Relaxed structures from a DFT study of the Σ13 (431)[-111] symmetric tilt grain boundary in fluorite CoSi2

They can include metastable forms and reference structures, such as a clean host or a free molecule. Learned potentials proposed many of the starting structures, and made any amorphous part.

One form of the boundary (46 Co and 92 Si atoms), relaxed in r2SCAN:
138
Lattice="9.2068 0 0 3.0689 7.8243 0 0 0 24.2473" pbc="T T T"
Si 5.188 4.448 0.018
Co 2.878 4.448 0.061
Si 6.706 6.556 0.533
Co 9.019 6.58 0.509
Si 11.32 6.577 0.537
Si 0.566 0.828 1.03
Si 5.164 0.859 1.001
Co 2.86 0.826 1.101
Si 6.695 2.933 1.51
Co 9.01 2.955 1.494
Si 2.132 2.943 1.611
Si 8.242 5.064 2.043
Co 5.973 5.033 2.115
Si 3.672 5.053 2.102
Si 9.707 7.202 2.596
Si 5.168 7.149 2.68
Co 2.869 7.193 2.665
Si 8.231 1.456 3.022
Co 5.878 1.467 3.118
Si 3.63 1.355 3.179
Si 9.768 3.549 3.508
Co 2.919 3.549 3.741
Si 5.166 3.611 3.736
Si 11.137 5.622 3.836
Co 8.909 5.622 4.162
Si 6.626 5.653 4.196
Si 8.268 7.735 4.82
Si 3.577 7.701 4.893
Si 2.061 1.875 5.004
Si 6.856 1.912 5.019
Co 5.869 7.589 4.969
Co 9.019 2.147 5.09
Si 7.966 4.19 5.744
Co 4.824 5.088 5.767
Si 2.313 5.189 6.015
Co 3.171 3.195 6.447
Si 5.418 3.02 6.54
Si 10.119 3.212 6.709
Co 6.136 0.853 6.843
Si 3.824 0.972 6.765
Si 8.509 1 6.983
Co 3.295 6.747 7.212
Si 5.61 6.738 7.246
Si 10.18 6.747 7.475
Co 6.425 4.58 7.763
Si 4.073 4.665 8.005
Si 8.631 4.54 8.119
Si 2.479 2.445 8.527
Si 7.034 2.414 8.497
Co 9.352 2.433 8.624
Si 0.96 0.327 8.945
Co 3.251 0.336 8.908
Si 5.528 0.358 9.027
Si 2.534 6.114 9.472
Si 7.1 6.082 9.462
Co 9.446 6.091 9.489
Co 3.289 3.993 9.995
Si 5.603 3.99 9.969
Si 10.187 3.972 10.127
Si 4.005 1.85 10.543
Co 6.299 1.872 10.567
Si 8.597 1.861 10.661
Si 5.572 7.585 11.037
Co 3.27 7.582 11.055
Si 10.159 7.589 11.111
Co 6.357 5.476 11.533
Si 4.055 5.479 11.576
Si 8.66 5.495 11.607
Si 2.504 3.357 12.089
Si 7.088 3.376 12.142
Co 9.398 3.376 12.185
Co 3.257 1.244 12.632
Si 0.956 1.247 12.661
Si 5.57 1.269 12.657
Si 7.112 6.965 13.125
Co 9.415 6.998 13.224
Si 11.71 6.997 13.154
Co 3.265 4.869 13.618
Si 5.581 4.891 13.634
Si 10.143 4.881 13.735
Si 4.033 2.76 14.166
Co 6.303 2.791 14.238
Si 8.604 2.772 14.226
Si 2.568 0.622 14.719
Co 9.407 0.632 14.788
Si 7.108 0.675 14.803
Si 4.045 6.368 15.146
Co 6.398 6.357 15.242
Si 8.646 6.469 15.303
Si 2.508 4.275 15.632
Si 7.109 4.213 15.86
Co 9.356 4.275 15.865
Si 1.139 2.202 15.959
Co 3.366 2.202 16.285
Si 5.649 2.171 16.32
Si 4.007 0.089 16.943
Si 8.698 0.123 17.016
Co 6.407 0.235 17.092
Si 5.42 5.912 17.142
Si 10.215 5.949 17.128
Co 3.257 5.677 17.214
Co 7.452 2.736 17.89
Si 4.309 3.634 17.868
Si 9.963 2.636 18.139
Co 9.104 4.629 18.57
Si 6.858 4.804 18.664
Si 2.157 4.613 18.833
Si 8.452 6.852 18.889
Co 6.14 6.971 18.967
Si 3.766 6.825 19.106
Co 8.981 1.077 19.336
Si 6.666 1.086 19.37
Si 2.095 1.077 19.598
Co 5.851 3.244 19.887
Si 8.203 3.159 20.129
Si 3.645 3.284 20.243
Si 5.242 5.411 20.621
Co 2.924 5.391 20.748
Si 9.797 5.379 20.651
Co 9.025 7.489 21.032
Si 11.316 7.497 21.069
Si 6.748 7.466 21.151
Co 2.83 1.733 21.612
Si 5.176 1.742 21.585
Si 9.742 1.711 21.595
Si 6.672 3.834 22.093
Co 8.986 3.831 22.119
Si 2.089 3.852 22.251
Co 5.977 5.952 22.691
Si 8.271 5.974 22.667
Si 3.678 5.963 22.785
Si 2.117 0.235 23.235
Si 6.704 0.24 23.161
Co 9.005 0.243 23.178
Si 3.615 2.329 23.731
Co 5.918 2.348 23.657
Si 8.221 2.345 23.7
Si 9.772 4.468 24.212

One form of the boundary (46 Co and 92 Si atoms), relaxed in r2SCAN:
138
Lattice="9.2068 0 0 3.0689 7.8243 0 0 0 24.3471" pbc="T T T"
Si 5.761 5.917 0.01
Si 4.254 0.234 0.515
Si 8.85 0.211 0.471
Co 1.951 0.211 0.566
Co 8.107 2.351 0.934
Si 1.211 2.348 1.028
Si 5.787 2.341 1.027
Si 7.3 4.437 1.492
Si 2.696 4.442 1.556
Co 5.001 4.431 1.638
Si 8.82 6.508 2.055
Co 11.126 6.547 2.067
Si 4.243 6.557 2.136
Si 7.355 0.86 2.493
Si 2.735 0.811 2.613
Co 5.036 0.817 2.62
Si 8.896 2.974 2.957
Co 1.987 2.949 3.181
Si 4.251 2.94 3.219
Co 8 4.944 3.629
Si 10.334 5.038 3.624
Si 5.711 4.992 3.707
Si 7.306 7.188 4.137
Si 11.833 7.224 4.107
Co 5.029 7.143 4.326
Si 1.157 1.376 4.464
Si 5.893 1.532 4.519
Co 8.149 1.607 4.507
Si 3.967 5.487 5.419
Si 2.405 3.503 5.481
Si 7.137 3.831 5.46
Co 4.815 3.41 5.592
Si 8.673 5.844 5.553
Co 10.973 5.746 5.704
Si 4.817 1.384 6.592
Si 9.329 1.619 6.573
Co 7.004 1.796 6.565
Si 6.313 7.228 6.632
Co 3.983 7.217 6.864
Si 10.916 7.519 7.068
Co 7.378 5.272 7.368
Si 5.103 5.098 7.468
Si 9.651 5.245 7.627
Co 1.277 3.162 7.738
Si 3.529 3.055 7.879
Si 8.071 3.193 8.047
Si 1.792 0.934 8.414
Co 4.04 0.858 8.498
Si 6.396 0.996 8.618
Si 3.41 6.672 9.015
Si 8.02 6.684 9.082
Co 10.314 6.745 9.132
Co 4.224 4.546 9.454
Si 1.923 4.587 9.55
Si 6.532 4.624 9.525
Si 9.602 2.514 9.993
Si 4.929 2.442 10.065
Co 7.278 2.527 10.081
Co 1.102 0.397 10.525
Si 3.397 0.346 10.624
Si 8.024 0.417 10.654
Si 4.946 6.093 11.056
Co 7.254 6.075 11.138
Si 9.55 6.096 11.177
Si 3.431 3.958 11.569
Co 10.332 3.972 11.613
Si 8.028 3.983 11.699
Si 1.894 1.867 12.137
Co 4.206 1.864 12.139
Si 6.515 1.908 12.183
Si 3.425 7.613 12.644
Si 8.022 7.59 12.689
Co 10.325 7.613 12.739
Co 4.169 5.473 13.107
Si 6.489 5.483 13.201
Si 11.064 5.476 13.201
Si 4.975 3.388 13.666
Si 9.579 3.382 13.729
Co 7.275 3.393 13.811
Co 1.149 1.277 14.241
Si 3.455 1.316 14.228
Si 8.033 1.268 14.309
Si 4.921 6.964 14.667
Co 7.24 7.007 14.794
Si 9.541 7.013 14.786
Si 3.379 4.85 15.13
Si 8.025 4.884 15.392
Co 10.289 4.875 15.354
Si 1.942 2.786 15.797
Co 4.275 2.881 15.803
Si 6.565 2.832 15.88
Si 0.442 0.6 16.281
Si 4.97 0.637 16.31
Co 7.246 0.681 16.5
Si 11.118 6.448 16.637
Co 4.127 6.217 16.681
Si 6.383 6.293 16.692
Si 8.308 2.338 17.592
Si 5.139 3.993 17.634
Si 3.603 1.98 17.727
Si 9.871 4.321 17.655
Co 7.461 4.414 17.766
Co 1.303 2.078 17.877
Co 5.272 6.029 18.739
Si 2.947 6.206 18.746
Si 5.963 0.597 18.806
Si 7.459 6.441 18.765
Co 8.293 0.607 19.037
Si 1.359 0.306 19.242
Co 4.897 2.553 19.542
Si 7.173 2.726 19.642
Si 2.625 2.579 19.801
Co 10.999 4.662 19.912
Si 8.747 4.77 20.053
Si 4.204 4.631 20.221
Si 10.484 6.89 20.587
Co 8.236 6.966 20.672
Si 5.88 6.829 20.792
Si 8.866 1.152 21.188
Co 1.962 1.079 21.306
Si 4.256 1.14 21.256
Co 8.052 3.278 21.627
Si 5.744 3.201 21.699
Si 10.352 3.237 21.723
Si 2.673 5.311 22.167
Si 7.346 5.382 22.238
Co 4.997 5.297 22.255
Co 11.174 7.427 22.698
Si 4.252 7.407 22.827
Si 8.879 7.478 22.797
Si 7.33 1.731 23.229
Co 5.022 1.75 23.311
Si 2.726 1.728 23.351
Si 8.844 3.866 23.742
Co 1.944 3.852 23.787
Si 4.248 3.842 23.873
Co 8.069 5.961 24.313
Si 10.382 5.957 24.311

One form of the boundary (46 Co and 92 Si atoms), relaxed in r2SCAN:
138
Lattice="9.2068 0 0 3.0689 7.8243 0 0 0 24.3102" pbc="T T T"
Co 7.446 4.448 0.061
Co 4.379 6.564 0.447
Si 11.28 6.546 0.506
Si 6.681 6.567 0.543
Si 0.519 0.847 0.93
Si 5.139 0.823 1.047
Co 7.42 0.81 1.074
Si 2.058 2.948 1.464
Co 4.38 2.963 1.471
Si 6.703 2.93 1.602
Si 3.606 5.069 2.024
Co 10.519 5.044 2.108
Si 8.242 5.055 2.101
Si 5.084 7.175 2.526
Co 7.429 7.192 2.718
Si 9.744 7.15 2.696
Co 1.254 1.441 3.003
Si 3.586 1.469 2.971
Si 8.213 1.363 3.136
Si 5.112 3.518 3.526
Si 9.739 3.511 3.622
Co 7.489 3.533 3.734
Si 6.524 5.533 3.821
Co 4.329 5.644 4.12
Si 11.299 5.684 4.116
Si 3.762 7.759 4.768
Si 2.146 2.018 4.921
Co 10.585 7.617 4.943
Si 8.34 7.688 4.918
Si 6.655 1.881 4.998
Co 4.336 2.061 5.09
Co 6.207 7.117 5.414
Si 3.341 4.213 5.743
Si 7.074 5.149 6.081
Co 7.73 3.143 6.48
Si 9.981 3.082 6.503
Si 5.471 3.183 6.71
Co 1.604 0.902 6.806
Si 8.481 0.953 6.775
Si 3.972 1.04 7.093
Si 10.215 6.686 7.154
Co 7.881 6.782 7.341
Si 5.575 6.771 7.555
Co 1.854 4.562 7.766
Si 8.726 4.697 7.938
Si 4.051 4.539 8.132
Si 2.447 2.425 8.497
Si 7.088 2.438 8.545
Co 4.776 2.456 8.685
Co 7.873 0.322 8.896
Si 5.601 0.336 9.002
Si 0.938 0.378 8.995
Si 2.505 6.079 9.447
Co 4.847 6.094 9.511
Si 7.165 6.119 9.513
Co 7.93 4.004 9.983
Si 10.225 3.991 9.957
Si 5.617 3.99 10.149
Si 8.632 1.853 10.514
Co 1.715 1.873 10.569
Si 4.015 1.859 10.693
Si 10.205 7.58 11.035
Si 5.58 7.592 11.114
Co 7.898 7.586 11.116
Co 10.988 5.469 11.526
Si 4.085 5.494 11.628
Si 8.692 5.479 11.575
Si 2.513 3.377 12.14
Si 7.14 3.366 12.094
Co 4.829 3.376 12.216
Co 7.897 1.26 12.602
Si 0.996 1.278 12.661
Si 5.595 1.257 12.698
Si 11.757 6.977 13.085
Co 4.856 7.014 13.229
Si 7.137 7.001 13.202
Co 7.896 4.862 13.627
Si 10.218 4.876 13.619
Si 5.573 4.894 13.757
Si 8.67 2.755 14.179
Co 1.757 2.78 14.264
Si 4.034 2.769 14.256
Si 7.192 0.649 14.682
Co 4.847 0.632 14.873
Si 2.532 0.674 14.851
Si 8.689 6.356 15.126
Co 11.022 6.383 15.158
Si 4.063 6.461 15.291
Si 7.164 4.306 15.681
Si 2.537 4.313 15.777
Co 4.786 4.292 15.89
Si 5.752 2.291 15.976
Si 0.976 2.14 16.271
Co 7.947 2.181 16.275
Si 8.514 0.065 16.923
Si 3.936 0.136 17.073
Co 1.691 0.207 17.098
Si 10.13 5.807 17.076
Co 7.939 5.763 17.245
Si 5.621 5.943 17.153
Co 6.069 0.707 17.569
Si 8.935 3.611 17.899
Si 5.201 2.676 18.236
Co 4.546 4.681 18.635
Si 2.295 4.742 18.658
Si 6.805 4.641 18.865
Si 3.795 6.871 18.93
Co 10.672 6.922 18.961
Si 8.304 6.784 19.248
Si 2.061 1.138 19.309
Co 4.395 1.042 19.496
Si 6.701 1.053 19.71
Co 10.422 3.262 19.921
Si 3.549 3.128 20.093
Si 8.224 3.285 20.287
Si 5.187 5.386 20.7
Si 9.829 5.399 20.652
Co 7.5 5.368 20.84
Co 4.403 7.502 21.051
Si 11.338 7.446 21.15
Si 6.675 7.488 21.157
Si 9.771 1.745 21.602
Si 5.11 1.705 21.668
Co 7.429 1.73 21.666
Si 2.05 3.833 22.112
Co 4.346 3.821 22.138
Si 6.659 3.834 22.304
Si 3.644 5.972 22.669
Co 10.561 5.951 22.724
Si 8.26 5.965 22.848
Si 2.071 0.244 23.19
Co 4.378 0.238 23.271
Si 6.695 0.232 23.269
Si 3.584 2.345 23.73
Co 1.288 2.355 23.681
Si 8.191 2.33 23.783
Si 5.136 4.458 24.249
Si 9.763 4.448 24.296

One form of the boundary (44 Co and 88 Si atoms), relaxed in r2SCAN:
132
Lattice="9.2068 0 0 3.0689 7.8243 0 0 0 22.9948" pbc="T T T"
Si 5.205 4.87 0.033
Si 11.375 6.956 0.491
Co 4.501 6.964 0.605
Si 6.812 6.979 0.591
Co 7.523 1.241 0.931
Si 0.625 1.233 1.062
Si 5.233 1.264 1.134
Si 2.136 3.339 1.516
Si 6.767 3.345 1.544
Co 4.45 3.375 1.611
Co 10.617 5.453 2.049
Si 8.308 5.479 2.078
Si 3.714 5.493 2.161
Si 9.848 7.575 2.566
Si 5.237 7.561 2.667
Co 7.541 7.576 2.709
Si 8.296 1.839 3.051
Co 1.414 1.869 3.119
Si 3.737 1.877 3.182
Co 7.542 3.966 3.598
Si 9.836 3.974 3.644
Si 5.227 3.993 3.652
Si 11.316 6.031 4.152
Si 6.738 6.056 4.236
Co 4.428 6.118 4.309
Co 7.497 0.326 4.695
Si 0.634 0.412 4.673
Si 5.205 0.301 4.761
Si 2.211 2.484 5.116
Si 6.829 2.476 5.14
Co 4.563 2.511 5.378
Si 8.194 4.518 5.689
Si 3.58 4.614 5.687
Co 10.58 4.478 5.838
Si 9.834 6.662 6.255
Si 5.116 6.761 6.399
Co 7.413 6.517 6.498
Si 3.605 0.828 6.621
Si 8.369 0.721 6.664
Co 1.336 1.275 6.848
Si 5.45 3.864 7.008
Si 9.007 2.965 7.32
Co 9.168 5.149 7.76
Co 4.832 1.993 8.004
Si 2.672 2.592 8.125
Si 2.397 5.1 8.068
Si 6.988 1.766 8.231
Si 3.795 7.546 8.44
Si 8.441 7.612 8.41
Co 4.895 5.581 8.457
Co 10.743 7.281 8.457
Si 7.148 5.582 8.91
Co 7.934 3.447 9.406
Si 5.576 3.575 9.495
Si 10.135 3.654 9.551
Co 1.57 1.441 9.746
Si 8.511 1.255 10.048
Si 3.938 1.403 10.016
Si 5.442 7.113 10.296
Co 7.693 7.135 10.533
Si 9.981 7.173 10.623
Si 4.016 5.061 10.85
Co 10.947 5.151 10.912
Si 8.563 5.047 11.04
Si 2.44 2.971 11.484
Co 4.744 2.96 11.493
Si 7.07 2.954 11.531
Si 0.901 0.868 11.989
Si 5.464 0.845 12.088
Co 7.774 0.86 12.102
Co 4.753 6.584 12.428
Si 7.043 6.56 12.632
Si 11.651 6.591 12.559
Si 5.509 4.479 13.041
Si 10.14 4.485 13.013
Co 7.825 4.449 13.109
Co 1.659 2.371 13.547
Si 3.967 2.346 13.575
Si 8.562 2.331 13.658
Si 2.428 0.249 14.064
Co 4.735 0.249 14.206
Si 7.039 0.264 14.165
Si 3.979 5.986 14.548
Co 10.862 5.956 14.616
Si 8.539 5.948 14.679
Si 7.048 3.831 15.15
Si 2.439 3.85 15.141
Co 4.734 3.859 15.096
Si 0.959 1.793 15.649
Si 5.538 1.768 15.733
Co 7.848 1.706 15.807
Si 11.642 7.413 16.17
Co 4.778 7.498 16.193
Si 7.07 7.524 16.258
Si 5.447 5.349 16.638
Si 10.065 5.34 16.613
Co 7.712 5.313 16.875
Si 8.696 3.21 17.184
Si 4.081 3.306 17.186
Co 1.695 3.346 17.335
Si 2.442 1.162 17.753
Si 7.159 1.063 17.896
Co 4.863 1.307 17.995
Si 8.67 6.996 18.118
Si 3.907 7.103 18.161
Co 10.94 6.55 18.345
Si 6.826 3.96 18.505
Si 3.269 4.859 18.818
Co 3.108 2.676 19.257
Co 7.444 5.832 19.501
Si 9.879 2.724 19.566
Si 9.604 5.232 19.622
Si 5.287 6.058 19.728
Si 3.835 0.212 19.908
Si 8.481 0.279 19.937
Co 1.533 0.543 19.954
Co 7.381 2.244 19.955
Si 5.128 2.242 20.407
Co 4.341 4.378 20.904
Si 2.141 4.171 21.049
Si 6.7 4.25 20.992
Co 10.705 6.383 21.244
Si 8.337 6.421 21.513
Si 3.765 6.569 21.545
Si 6.834 0.712 21.793
Co 4.583 0.689 22.031
Si 2.295 0.651 22.12
Si 8.26 2.763 22.348
Co 1.328 2.673 22.41
Si 3.713 2.777 22.538
Co 7.532 4.864 22.99
Si 9.836 4.853 22.982

The cleaved cell (46 Co and 92 Si atoms), relaxed in r2SCAN:
138
Lattice="9.2068 0 0 3.0689 7.8243 0 0 0 37.3471" pbc="T T F"
Co 7.24 1.582 6.915
Si 4.973 1.545 6.958
Si 9.532 1.559 7.035
Co 4.194 7.283 7.359
Si 6.516 7.372 7.407
Si 11.106 7.388 7.455
Si 4.947 5.205 7.938
Co 7.241 5.217 7.856
Si 9.529 5.205 7.97
Si 3.426 3.086 8.32
Si 8.002 3.096 8.42
Co 10.361 3.131 8.376
Si 1.898 0.973 8.913
Co 4.185 1.005 9.018
Si 6.483 1.018 8.97
Si 3.423 6.701 9.436
Si 7.994 6.695 9.437
Co 10.316 6.733 9.477
Si 6.487 4.601 9.928
Si 1.876 4.621 9.988
Co 4.179 4.581 9.953
Si 4.957 2.506 10.539
Co 7.267 2.517 10.526
Si 9.56 2.512 10.45
Co 1.101 0.396 10.992
Si 3.403 0.372 11.053
Si 8.013 0.403 11.052
Si 4.95 6.107 11.501
Co 7.247 6.083 11.523
Si 9.549 6.106 11.557
Si 3.403 3.968 12.028
Si 8.013 3.996 12.117
Co 10.306 3.988 12.067
Si 1.882 1.885 12.579
Co 4.188 1.875 12.605
Si 6.499 1.912 12.61
Si 3.412 7.622 13.087
Si 8.006 7.594 13.1
Co 10.31 7.612 13.147
Co 4.165 5.487 13.551
Si 6.487 5.503 13.616
Si 11.056 5.489 13.633
Si 4.965 3.404 14.112
Co 7.259 3.405 14.238
Si 9.562 3.398 14.17
Co 1.13 1.294 14.68
Si 3.437 1.327 14.677
Si 8.014 1.278 14.727
Si 4.915 6.981 15.098
Co 7.235 7.017 15.219
Si 9.534 7.027 15.209
Si 3.371 4.869 15.569
Si 8.014 4.893 15.817
Co 10.281 4.894 15.788
Si 1.928 2.804 16.235
Co 4.261 2.901 16.244
Si 6.552 2.848 16.311
Si 0.429 0.616 16.713
Si 4.957 0.648 16.739
Co 7.236 0.698 16.92
Co 4.118 6.241 17.115
Si 6.376 6.306 17.122
Si 11.107 6.467 17.068
Si 8.296 2.346 18.027
Si 5.13 3.999 18.075
Si 9.859 4.333 18.085
Si 3.595 1.984 18.162
Co 7.452 4.422 18.196
Co 1.292 2.089 18.313
Si 5.946 0.6 19.231
Co 5.262 6.035 19.169
Si 2.935 6.213 19.177
Si 7.454 6.447 19.193
Co 8.275 0.61 19.468
Si 1.346 0.313 19.672
Co 4.885 2.553 19.981
Si 7.162 2.726 20.082
Si 2.611 2.582 20.233
Co 10.984 4.665 20.337
Si 8.729 4.765 20.495
Si 4.188 4.63 20.641
Si 10.465 6.894 21.02
Co 8.218 6.964 21.109
Si 5.867 6.836 21.218
Si 8.849 1.148 21.625
Co 1.949 1.086 21.736
Si 4.243 1.14 21.691
Si 5.726 3.193 22.142
Si 10.327 3.24 22.143
Co 8.032 3.269 22.077
Si 2.648 5.31 22.592
Co 4.977 5.297 22.665
Si 7.326 5.376 22.657
Co 11.154 7.427 23.132
Si 4.227 7.405 23.242
Si 8.863 7.473 23.229
Si 7.319 1.732 23.691
Si 2.708 1.727 23.783
Co 5.007 1.738 23.754
Co 1.913 3.844 24.205
Si 8.812 3.83 24.214
Si 4.224 3.835 24.27
Co 8.054 5.939 24.722
Si 10.366 5.952 24.743
Si 5.752 5.923 24.767
Co 1.92 0.204 25.316
Si 4.224 0.215 25.296
Si 8.828 0.219 25.253
Si 1.156 2.332 25.792
Si 5.763 2.333 25.825
Co 8.062 2.318 25.798
Si 2.682 4.447 26.303
Si 7.283 4.427 26.279
Co 4.978 4.437 26.36
Si 8.829 6.555 26.797
Co 11.136 6.56 26.827
Si 4.226 6.55 26.909
Si 2.698 0.843 27.376
Co 4.998 0.809 27.376
Si 7.302 0.832 27.4
Co 1.917 2.95 27.88
Si 4.235 2.923 27.916
Si 8.803 2.922 27.896
Co 8.061 5.057 28.317
Si 5.775 5.02 28.436
Si 10.357 5.061 28.378
Si 11.874 7.142 28.93
Si 7.303 7.14 29.018
Co 5.028 7.176 28.979
Si 1.121 1.423 29.371
Si 5.753 1.427 29.398
Co 8.047 1.444 29.475
Si 2.712 3.613 29.891
Si 7.329 3.595 29.932
Co 5.007 3.506 29.992
Si 4.199 5.603 30.319
Si 8.847 5.591 30.384
Co 11.113 5.627 30.433

The cleaved cell (46 Co and 92 Si atoms, net moment 0.6 μB), relaxed in r2SCAN with forces of up to 0.14 eV/Å left:
138
Lattice="9.2068 0 0 3.0689 7.8243 0 0 0 37.3471" pbc="T T F"
Si 5.043 1.254 6.884
Co 7.231 1.506 7.004
Si 9.502 1.485 7.061
Co 4.175 7.254 7.421
Si 11.081 7.268 7.443
Si 6.489 7.33 7.464
Si 4.928 5.226 7.878
Co 7.211 5.17 7.951
Si 9.544 5.235 7.991
Co 10.331 3.125 8.348
Si 3.323 3.068 8.435
Co 5.627 3.097 8.372
Si 8.04 3.08 8.391
Si 1.893 0.961 8.932
Si 6.519 0.895 9.03
Co 4.221 1.034 9.014
Si 3.415 6.681 9.483
Si 8.004 6.689 9.476
Co 10.331 6.677 9.571
Si 1.882 4.581 10.008
Co 4.21 4.553 9.966
Si 6.497 4.668 10.047
Co 7.2 2.532 10.488
Si 9.528 2.515 10.461
Si 4.919 2.476 10.627
Co 1.097 0.409 11.01
Si 3.397 0.385 11.069
Si 8.01 0.413 11.08
Si 4.933 6.115 11.536
Co 7.247 6.121 11.582
Si 9.539 6.112 11.624
Si 3.393 3.982 12.062
Si 7.998 3.996 12.122
Co 10.291 3.982 12.083
Si 1.869 1.886 12.61
Si 6.491 1.917 12.631
Co 4.166 1.879 12.654
Si 3.412 7.634 13.117
Si 8.004 7.616 13.151
Co 10.313 7.635 13.182
Co 4.149 5.497 13.582
Si 6.474 5.516 13.652
Si 11.041 5.495 13.662
Si 4.95 3.415 14.146
Co 7.249 3.41 14.246
Si 9.553 3.406 14.199
Co 1.121 1.305 14.71
Si 3.424 1.332 14.724
Si 8.011 1.291 14.765
Si 4.905 6.99 15.131
Si 9.528 7.037 15.243
Co 7.228 7.025 15.256
Si 3.363 4.88 15.605
Si 8.004 4.901 15.839
Co 10.27 4.901 15.817
Si 1.921 2.816 16.268
Co 4.255 2.907 16.276
Si 6.545 2.86 16.334
Si 0.42 0.628 16.748
Si 4.95 0.654 16.78
Co 7.229 0.711 16.953
Si 11.099 6.476 17.097
Co 4.111 6.254 17.151
Si 6.368 6.315 17.155
Si 8.29 2.361 18.056
Si 5.123 4.012 18.103
Si 9.854 4.348 18.12
Si 3.589 1.996 18.197
Co 7.444 4.435 18.219
Co 1.285 2.103 18.346
Co 5.256 6.048 19.204
Si 2.928 6.231 19.207
Si 7.446 6.458 19.225
Si 5.943 0.618 19.272
Co 8.274 0.63 19.501
Si 1.344 0.325 19.7
Co 4.882 2.572 20.015
Si 7.157 2.746 20.111
Si 2.608 2.601 20.265
Co 10.981 4.685 20.365
Si 8.728 4.786 20.528
Si 4.188 4.65 20.679
Si 10.461 6.913 21.049
Co 8.211 6.984 21.138
Si 5.861 6.85 21.254
Si 4.241 1.16 21.725
Si 8.845 1.171 21.655
Co 1.944 1.102 21.766
Co 8.026 3.294 22.107
Si 5.723 3.211 22.175
Si 10.323 3.261 22.168
Si 2.645 5.333 22.614
Co 4.974 5.314 22.712
Si 7.325 5.401 22.699
Co 11.152 7.448 23.16
Si 4.225 7.424 23.277
Si 8.86 7.497 23.257
Si 7.314 1.753 23.718
Si 2.704 1.742 23.814
Co 5.001 1.757 23.791
Co 1.912 3.869 24.221
Si 8.81 3.862 24.238
Si 4.224 3.855 24.318
Si 5.748 5.937 24.813
Co 8.055 5.979 24.766
Si 10.364 5.973 24.774
Si 8.824 0.227 25.283
Co 1.916 0.218 25.356
Si 4.225 0.247 25.352
Si 1.159 2.35 25.801
Co 8.067 2.338 25.815
Si 5.762 2.351 25.853
Si 2.679 4.465 26.317
Si 7.289 4.451 26.297
Co 4.985 4.45 26.416
Si 4.223 6.569 26.945
Si 8.813 6.583 26.856
Co 11.127 6.573 26.862
Si 2.689 0.823 27.425
Si 7.333 0.849 27.413
Co 5.006 0.87 27.454
Co 1.951 2.942 27.858
Si 8.852 2.919 27.896
Si 4.232 2.973 27.99
Co 8.024 5.038 28.344
Si 10.325 5.062 28.386
Si 5.744 4.969 28.519
Co 5.048 7.132 29.033
Si 11.847 7.159 28.978
Si 7.336 7.139 29.066
Si 5.862 1.309 29.431
Si 1.165 1.43 29.47
Co 8.071 1.479 29.516
Si 2.48 3.533 29.943
Si 7.544 3.601 29.988
Si 4.103 5.628 30.343
Si 8.835 5.642 30.464
Co 11.097 5.56 30.457
